Relaxed surfaces of LaRh2B2N (I4/mmm)

Miller indices refer to the conventional cell with roughly a = 3.9 Å, c = 9.9 Å. A slab's termination, or an adsorbate's site, needn't be the most stable one. Unless it was free, the lattice is the bulk crystal's, which may come from another functional.

A (112) slab (6 B, 3 La, 3 N and 6 Rh atoms), relaxed in RPBE:
18
Lattice="5.5723 0 0 0 5.731 0 0 0 21.9354" pbc="T T F"
B 0 3.041 8.139
La 2.786 4.325 8.52
N 0 4.382 8.521
Rh 1.404 1.517 8.556
Rh 4.168 1.517 8.556
B 0 5.669 9.212
B 2.786 1.779 10.206
Rh 1.399 0.157 10.968
Rh 4.174 0.157 10.968
La 0 3.022 10.968
N 2.786 3.022 10.968
B 2.786 4.265 11.729
B 0 0.375 12.724
N 0 1.662 13.415
La 2.786 1.72 13.415
Rh 1.404 4.527 13.379
Rh 4.168 4.527 13.379
B 0 3.003 13.796

A (112) slab with CO added as an adsorbate (6 B, 1 C, 3 La, 3 N, 1 O and 6 Rh atoms), relaxed in RPBE with the first 11 atoms held:
20
Lattice="5.5723 0 0 0 5.731 0 0 0 21.9354" pbc="T T F"
B 0 3.041 6.889
Rh 1.404 1.517 7.306
Rh 4.168 1.517 7.306
La 2.786 4.325 7.27
N 0 4.382 7.271
B 0 5.669 7.962
B 2.786 1.779 8.956
Rh 1.399 0.157 9.718
Rh 4.174 0.157 9.718
La 0 3.022 9.718
N 2.786 3.022 9.718
B 2.786 4.311 10.421
B 0 0.334 11.439
N 0 1.602 12.174
La 2.786 1.683 12.153
Rh 1.409 4.48 12.182
Rh 4.164 4.48 12.182
B 0 2.924 12.576
C 2.786 4.323 13.67
O 2.786 4.621 14.83

A (112) slab with CO added as an adsorbate (6 B, 1 C, 3 La, 3 N, 1 O and 6 Rh atoms), relaxed in RPBE with the first 11 atoms held:
20
Lattice="5.5723 0 0 0 5.731 0 0 0 21.9354" pbc="T T F"
B 0 3.041 6.889
Rh 1.404 1.517 7.306
Rh 4.168 1.517 7.306
La 2.786 4.325 7.27
N 0 4.382 7.271
B 0 5.669 7.962
B 2.786 1.779 8.956
Rh 1.399 0.157 9.718
Rh 4.174 0.157 9.718
La 0 3.022 9.718
N 2.786 3.022 9.718
B 2.786 4.311 10.402
B 0 0.369 11.417
N 5.572 1.63 12.162
Rh 1.397 4.513 12.167
Rh 4.176 4.512 12.167
La 2.786 1.715 12.304
B 0 2.95 12.576
C 2.786 4.709 13.589
O 2.786 5.489 14.528
